Crystal record: AgInAt4 (I-4)

The starting structure is a guess, made by putting other elements into another crystal's structure, with its cell estimated from like compounds, by learned potentials and a fit to DFT's volumes.

How was it computed?
Our DFT code relaxed the cell in r2SCAN, with our DFT code's soft PAW datasets, plane waves to 620 eV, Gaussian smearing of 0.02 eV. That geometry also served for the hybrid HSE06 (VASP). A copy was also relaxed with PBEsol (our DFT code).

Computing times, on virtual CPUs of a shared AMD EPYC server
Method | k-points | One run
r2SCAN (our DFT code) | 5×5×5 | 1.8 min on 1 CPU
PBEsol (our DFT code) | 5×5×5 | 74 s on 1 CPU
r2SCAN+D4 (our DFT code) | 5×5×5 | 57 s on 1 CPU
TASK (VASP) | 5×5×5 | not given
HSE06 (VASP) | 3×3×3 | not given
r2SCAN0+SOC (our DFT code) | 3×3×3 | 7.6 min on 8 CPUs
One run is the wall time to compute the 6-atom cell from scratch, at fixed geometry with those k-points, plus any analysis of its bands, orbitals and charges, which differs between methods.

Spin-orbit coupling splits the 6p bands of At by 2 eV or more, so the gaps, masses and densities of states of a method without it are rough.

What does the calculation predict?
Property | r2SCAN | HSE06 | PBEsol
Band gap (eV) | 1.67 | 2.15 | 1.02
Formation energy (eV/atom) | −0.674 | n/a | −0.436
Volume per atom (Å³) | 46.20 | n/a | 42.42
Bulk modulus (GPa) | n/a | n/a | 9

In r2SCAN the gap is direct; the valence edge is mainly At p; the conduction edge is mainly At p and In s.

What is known of its stability?
At 0 K, r2SCAN finds a vibration that is very soft or unstable, though local-orbital PBEsol in the program CP2K finds no imaginary vibration at the zone centre.

Where are the atoms?
The crystal is tetragonal (I-4). Its primitive cell in JSON:
{"lattice_angstrom": [[-3.337, -3.337, 6.2232], [3.337, 3.337, 6.2232], [-3.337, 3.337, -6.2232]], "species": ["Ag", "In", "At", "At", "At", "At"], "fractional": [[0.0, 0.0, 0.0], [0.25, 0.75, 0.5], [0.3867, 0.8555, 0.999], [0.1445, 0.1435, 0.5312], [0.8565, 0.3877, 0.001], [0.6123, 0.6133, 0.4688]]}